Relaxed point defects in Ca3C3Se (P-6m2)

Each is one defect in a periodic cell, named by the atoms that it adds and removes. Nearby atoms may have rearranged, and its site needn't be the most stable one. Unless it was free, the lattice is the bulk crystal's, which may come from another functional.

C in place of one Se atom (C22Ca21Se6, charge -2), loosely relaxed in r2SCAN:
49
Lattice="4.0756 0 -9.2365 2.0378 10.5887 0 10.189 3.5296 0" pbc="T T T"
Ca 12.401 7.014 -9.179
C 6.015 8.207 -9.18
Ca 14.135 10.625 -9.206
C 8.179 4.84 -9.147
Ca 10.095 10.477 -9.04
C 10.41 8.067 -8.018
C 12.034 11.75 -7.976
C 6.05 1.163 -7.915
C 12.254 4.658 -7.912
C 6.152 8.297 -7.863
C 14.32 8.421 -7.93
C 8.167 4.681 -7.826
Ca 10.203 5.898 -6.451
Ca 8.176 2.371 -6.407
Ca 6.093 5.887 -6.426
Ca 12.262 9.38 -6.427
Ca 4.104 2.006 -6.237
Ca 7.774 9.59 -6.191
Ca 14.537 13.129 -6.246
Se 10.176 10.575 -4.659
Se 6.109 3.533 -4.603
Se 10.187 3.534 -4.59
Se 4.064 7.079 -4.63
Se 8.158 7.058 -4.629
Se 12.249 7.058 -4.625
C 6.1 10.605 -4.632
Ca 4.076 1.966 -3.026
Ca 4.41 9.578 -3.048
Ca 7.857 9.573 -3.005
Ca 6.092 5.911 -2.795
Ca 10.206 5.943 -2.837
Ca 12.221 9.431 -2.769
Ca 10.163 12.886 -2.832
C 6.091 8.289 -1.418
C 8.098 11.753 -1.394
C 2.069 1.145 -1.337
C 8.122 4.674 -1.335
C 10.337 8.073 -1.325
C 12.014 11.684 -1.268
C 4.109 4.946 -1.233
Ca 12.228 14.075 -0.174
C 6.25 8.149 -0.111
C 7.999 11.752 -0.072
C 2.016 1.166 -0.008
Ca 2.141 3.518 -0.027
Ca 6.064 3.519 -0.044
C 8.139 4.659 0
Ca 4.082 7.212 -0.004
C 10.313 8.271 -0.013

C in place of one Se atom (C22Ca21Se6, charge -1, atomic moments summing to 0.5 μB), relaxed in r2SCAN:
49
Lattice="4.0756 0 -9.2365 2.0378 10.5887 0 10.189 3.5296 0" pbc="T T T"
C 6.101 1.168 -9.234
Ca 6.171 3.527 -9.235
C 8.16 4.811 -9.171
Ca 12.344 7.011 -9.194
C 6.025 8.211 -9.178
Ca 14.156 10.609 -9.199
Ca 10.126 10.509 -9.035
C 10.359 8.098 -7.995
C 12.099 11.781 -7.956
C 6.036 1.154 -7.907
C 12.269 4.665 -7.913
C 6.146 8.3 -7.86
C 14.312 8.362 -7.932
C 8.154 4.683 -7.847
Ca 8.201 2.385 -6.412
Ca 6.096 5.868 -6.429
Ca 10.189 5.905 -6.449
Ca 12.257 9.382 -6.418
Ca 14.468 13.102 -6.357
Ca 4.055 2.071 -6.309
Ca 7.833 9.517 -6.251
Se 10.152 10.568 -4.67
Se 6.082 3.486 -4.612
Se 10.238 3.541 -4.586
Se 8.131 7.045 -4.629
Se 4.083 7.122 -4.631
Se 12.259 7.07 -4.62
C 6.14 10.61 -4.619
Ca 4.451 9.609 -3.015
Ca 4.064 2.062 -2.933
Ca 7.979 9.493 -2.896
Ca 6.086 5.883 -2.808
Ca 10.194 5.941 -2.837
Ca 12.216 9.443 -2.783
Ca 10.178 12.888 -2.82
C 6.091 8.294 -1.403
C 8.103 11.739 -1.377
C 2.099 1.161 -1.327
C 8.118 4.669 -1.335
C 4.09 4.891 -1.261
C 10.251 8.123 -1.344
C 12.037 11.676 -1.267
Ca 12.242 14.079 -0.206
C 6.214 8.177 -0.089
C 8.039 11.762 -0.053
Ca 6.071 3.527 -0.039
C 8.151 4.655 -0.002
Ca 4.072 7.184 -0.03
C 10.259 8.259 -0.023

Se in place of one Ca atom (C21Ca20Se8, charge +2), relaxed in r2SCAN:
49
Lattice="4.0756 0 -9.2365 2.0378 10.5887 0 10.189 3.5296 0" pbc="T T T"
Ca 6.135 3.51 -9.183
Ca 10.201 3.539 -9.225
C 8.163 4.717 -9.233
Ca 8.141 7.073 -9.209
C 10.177 8.239 -9.228
C 12.232 11.781 -9.214
Ca 12.233 7.064 -9.149
Ca 10.185 10.59 -9.144
Ca 14.256 10.581 -9.129
Se 6.105 10.573 -8.579
C 5.753 0.957 -8.122
C 12.572 4.504 -8.104
C 6.116 8.621 -8.109
C 8.193 4.713 -7.892
C 10.213 8.175 -7.896
C 14.347 8.271 -7.905
C 12.165 11.821 -7.881
Ca 4.098 2.374 -6.397
Ca 8.171 9.4 -6.385
Ca 12.215 9.396 -6.393
Ca 14.232 12.959 -6.374
Ca 8.351 2.432 -6.307
Ca 6.1 5.742 -6.347
Ca 10.062 5.971 -6.338
Se 12.211 7.01 -4.678
Se 4.06 7.083 -4.681
Se 6.137 10.594 -4.676
Se 10.183 10.594 -4.656
Se 6.178 3.488 -4.625
Se 8.077 7.091 -4.614
Se 10.233 3.576 -4.464
Ca 4.162 2.39 -2.876
Ca 12.216 9.291 -2.876
Ca 6.014 5.942 -2.843
Ca 10.151 5.978 -2.803
Ca 4.198 9.406 -2.83
Ca 8.151 9.434 -2.79
Ca 10.172 12.837 -2.791
C 2.387 1.352 -1.415
C 7.831 4.931 -1.406
C 12.179 11.369 -1.413
C 4.057 4.714 -1.318
C 10.15 8.149 -1.323
C 6.045 8.309 -1.314
C 8.235 11.751 -1.3
C 1.961 1.117 -0.235
C 8.229 4.68 -0.218
C 2.013 8.307 -0.226
C 10.213 8.218 -0.003

Se in place of one Ca atom (C21Ca20Se8, charge -2), loosely relaxed in r2SCAN:
49
Lattice="4.0756 0 -9.2365 2.0378 10.5887 0 10.189 3.5296 0" pbc="T T T"
Ca 14.213 3.774 -9.16
C 7.974 4.762 -9.151
Ca 10.324 10.335 -9.167
Ca 14.374 10.86 -9.073
C 12.203 11.722 -9.113
Ca 8.185 7.134 -9.027
Ca 12.685 6.786 -8.498
C 8.521 11.569 -8.24
C 11.77 4.4 -8.057
C 10.536 7.955 -8.001
C 6.258 8.587 -7.969
C 14.303 8.703 -8.043
C 7.993 4.663 -7.826
C 12.145 11.774 -7.793
Se 5.105 1.889 -7.118
Ca 10.134 5.771 -6.464
Ca 8.088 2.359 -6.4
Ca 12.247 9.459 -6.41
Ca 14.184 13.103 -6.377
Ca 5.993 5.635 -6.302
Ca 7.926 9.609 -6.295
Se 8.068 7.117 -4.756
Se 12.151 7.101 -4.747
Se 10.125 3.516 -4.591
Se 4.054 7.059 -4.625
Se 10.119 10.605 -4.606
Se 6.021 10.445 -4.371
Se 6.178 3.627 -4.244
Ca 3.912 2.377 -3.07
Ca 10.068 5.976 -2.879
Ca 3.995 9.311 -2.76
Ca 12.193 9.382 -2.794
Ca 6.181 6.036 -2.687
Ca 8.155 9.345 -2.69
Ca 10.23 12.931 -2.746
C 1.879 1.31 -1.585
C 8.275 4.883 -1.363
C 10.144 8.133 -1.4
C 5.982 8.209 -1.353
C 12.223 11.783 -1.362
C 3.897 4.821 -1.243
C 8.201 11.657 -1.207
C 2.196 1.126 -0.349
Ca 5.847 3.446 -0.18
C 7.918 4.632 -0.109
C 6.331 7.983 -0.093
C 2.147 8.453 -0.057
C 10.142 8.48 -0.117
Ca 1.883 3.537 -0.004

Se in place of one Ca atom (C21Ca20Se8, charge +1, atomic moments summing to 0.5 μB), relaxed in r2SCAN:
49
Lattice="4.0756 0 -9.2365 2.0378 10.5887 0 10.189 3.5296 0" pbc="T T T"
Ca 6.136 3.462 -9.16
Ca 10.294 3.558 -9.204
C 10.187 8.32 -9.217
Ca 14.229 10.572 -9.211
C 12.205 11.792 -9.217
Ca 10.093 10.678 -9.135
C 5.638 0.991 -8.197
C 12.481 4.808 -8.154
Se 5.93 10.623 -8.182
C 6.181 7.891 -8.006
C 8.262 4.624 -7.916
C 14.324 8.246 -7.908
C 10.207 8.26 -7.887
C 12.18 11.815 -7.881
Ca 4.054 2.419 -6.408
Ca 6.123 5.825 -6.432
Ca 10.156 5.976 -6.372
Ca 8.098 9.355 -6.399
Ca 12.193 9.419 -6.412
Ca 8.375 2.471 -6.309
Ca 14.29 12.858 -6.307
Se 6.171 3.5 -4.673
Se 10.154 10.625 -4.662
Se 4.061 7.048 -4.619
Se 8.144 7.082 -4.63
Se 12.225 7.069 -4.645
Se 6.12 10.605 -4.569
Se 10.274 3.585 -4.545
Ca 4.148 2.397 -2.852
Ca 6.069 5.892 -2.895
Ca 10.189 5.965 -2.792
Ca 4.125 9.409 -2.754
Ca 12.206 9.351 -2.839
Ca 8.128 9.456 -2.798
Ca 10.211 12.923 -2.791
C 2.257 1.327 -1.483
C 7.926 4.863 -1.522
C 12.231 11.573 -1.398
C 4.071 4.676 -1.338
C 10.2 8.2 -1.329
C 6.087 8.344 -1.307
C 8.189 11.789 -1.305
C 1.785 1.083 -0.318
C 8.259 4.785 -0.287
C 2.078 8.095 -0.09
C 4.12 4.638 -0.015
Ca 4.169 6.997 -0.032
Ca 8.154 7.15 -0.001
C 10.242 8.222 -0.001

Se in place of one C atom (C20Ca21Se8, charge +2), loosely relaxed in r2SCAN:
49
Lattice="4.0756 0 -9.2365 2.0378 10.5887 0 10.189 3.5296 0" pbc="T T T"
C 8.194 4.674 -9.22
C 12.25 4.74 -9.202
C 10.138 8.229 -9.213
C 14.207 8.233 -9.217
Ca 10.306 10.541 -9.224
Ca 14.254 10.584 -9.208
C 8.194 4.694 -7.894
C 12.235 4.77 -7.879
C 6.157 8.208 -7.918
C 10.164 8.208 -7.887
C 14.218 8.233 -7.891
C 12.276 11.836 -7.922
Se 6.11 1.216 -7.57
Ca 6.083 5.827 -6.423
Ca 10.191 5.893 -6.414
Ca 12.199 9.418 -6.404
Ca 14.318 12.95 -6.426
Ca 3.755 2.54 -6.327
Ca 8.479 2.536 -6.318
Ca 8.133 9.077 -6.33
Se 6.143 3.487 -4.695
Se 4.068 7.024 -4.659
Se 6.154 10.62 -4.672
Se 10.142 10.628 -4.714
Se 8.082 6.973 -4.561
Se 10.314 3.581 -4.507
Se 12.143 7.116 -4.499
Ca 4.208 2.396 -2.902
Ca 4.171 9.27 -2.911
Ca 12.162 9.49 -2.852
Ca 6.051 5.808 -2.847
Ca 10.054 5.948 -2.844
Ca 8.154 9.451 -2.842
Ca 10.209 12.919 -2.844
C 2.089 1.155 -1.437
C 4.088 4.663 -1.319
C 8.185 4.678 -1.302
C 10.159 8.235 -1.315
C 6.063 8.276 -1.31
C 8.12 11.742 -1.343
C 12.196 11.748 -1.341
C 2.052 1.191 -0.182
Ca 2.027 3.672 -0.111
Ca 4.069 7.019 -0.06
Ca 8.099 7.076 -0.103
Ca 12.145 14.04 -0.089
Ca 6.162 3.547 -0.048
C 2.047 8.193 -0.01
C 8.172 11.803 -0.015

Se in place of one C atom (C20Ca21Se8, charge -2), loosely relaxed in r2SCAN:
49
Lattice="4.0756 0 -9.2365 2.0378 10.5887 0 10.189 3.5296 0" pbc="T T T"
Ca 6.189 3.456 -9.214
Ca 10.187 3.495 -9.181
C 12.241 4.661 -9.163
C 8.193 4.785 -9.214
Ca 12.239 7.029 -9.201
Ca 8.191 7.148 -9.197
C 6.067 8.187 -9.194
C 14.306 8.188 -9.176
C 10.255 8.32 -9.159
Ca 14.209 10.547 -9.175
Ca 6.195 10.58 -9.201
C 12.154 11.706 -9.185
C 8.168 4.76 -7.879
C 6.101 8.244 -7.861
C 12.183 11.751 -7.856
C 12.219 4.715 -7.829
C 14.276 8.229 -7.845
C 10.177 8.264 -7.835
Se 6.095 1.184 -7.521
Ca 6.117 5.837 -6.422
Ca 10.181 5.884 -6.401
Ca 12.126 9.466 -6.434
Ca 14.342 12.965 -6.397
Ca 3.901 2.45 -6.289
Ca 8.326 2.411 -6.312
Ca 8.139 9.25 -6.266
Se 10.24 3.535 -4.641
Se 6.198 3.585 -4.58
Se 4.076 6.979 -4.645
Se 12.18 7.131 -4.621
Se 8.153 7.003 -4.543
Se 6.098 10.576 -4.499
Se 10.195 10.597 -4.511
Ca 3.966 9.214 -2.853
Ca 4.21 2.555 -2.823
Ca 10.258 5.853 -2.767
Ca 6.141 5.893 -2.75
Ca 8.136 9.422 -2.725
Ca 12.206 9.366 -2.734
Ca 10.233 12.955 -2.731
C 1.681 0.638 -1.559
C 2.328 1.748 -1.584
C 8.142 4.656 -1.259
C 4.164 4.846 -1.304
C 10.193 8.188 -1.27
C 6.182 8.267 -1.257
C 12.138 11.641 -1.283
C 8.133 11.751 -1.28
Ca 5.855 10.728 -0.244

Se in place of one C atom (C20Ca21Se8, charge -1, atomic moments summing to 0.4 μB), loosely relaxed in r2SCAN:
49
Lattice="4.0756 0 -9.2365 2.0378 10.5887 0 10.189 3.5296 0" pbc="T T T"
Ca 6.189 3.467 -9.193
Ca 10.199 3.505 -9.179
C 12.255 4.678 -9.167
C 8.199 4.769 -9.21
Ca 12.224 7.047 -9.201
Ca 8.177 7.126 -9.184
C 6.07 8.193 -9.188
C 14.297 8.189 -9.179
C 10.222 8.315 -9.171
Ca 6.205 10.577 -9.19
Ca 14.21 10.551 -9.183
C 12.155 11.722 -9.175
C 8.173 4.738 -7.877
C 6.114 8.25 -7.857
C 12.232 4.727 -7.836
C 14.281 8.225 -7.849
C 10.178 8.261 -7.846
C 12.208 11.767 -7.849
Se 6.103 1.188 -7.527
Ca 6.112 5.835 -6.415
Ca 10.188 5.879 -6.391
Ca 12.126 9.47 -6.421
Ca 14.339 12.957 -6.389
Ca 8.338 2.408 -6.296
Ca 3.9 2.453 -6.284
Ca 8.147 9.259 -6.257
Se 10.251 3.544 -4.615
Se 6.209 3.586 -4.585
Se 4.075 6.966 -4.65
Se 12.173 7.124 -4.612
Se 8.14 7.003 -4.539
Se 6.102 10.582 -4.513
Se 10.191 10.593 -4.501
Ca 4.005 9.188 -2.874
Ca 4.227 2.533 -2.841
Ca 6.129 5.892 -2.756
Ca 10.206 5.879 -2.788
Ca 8.125 9.434 -2.736
Ca 12.203 9.373 -2.741
Ca 10.244 12.948 -2.737
C 1.678 0.646 -1.593
C 2.304 1.75 -1.593
C 8.167 4.659 -1.261
C 4.17 4.812 -1.299
C 10.185 8.181 -1.272
C 6.137 8.27 -1.269
C 12.153 11.643 -1.277
C 8.105 11.75 -1.272
Ca 5.866 10.725 -0.234
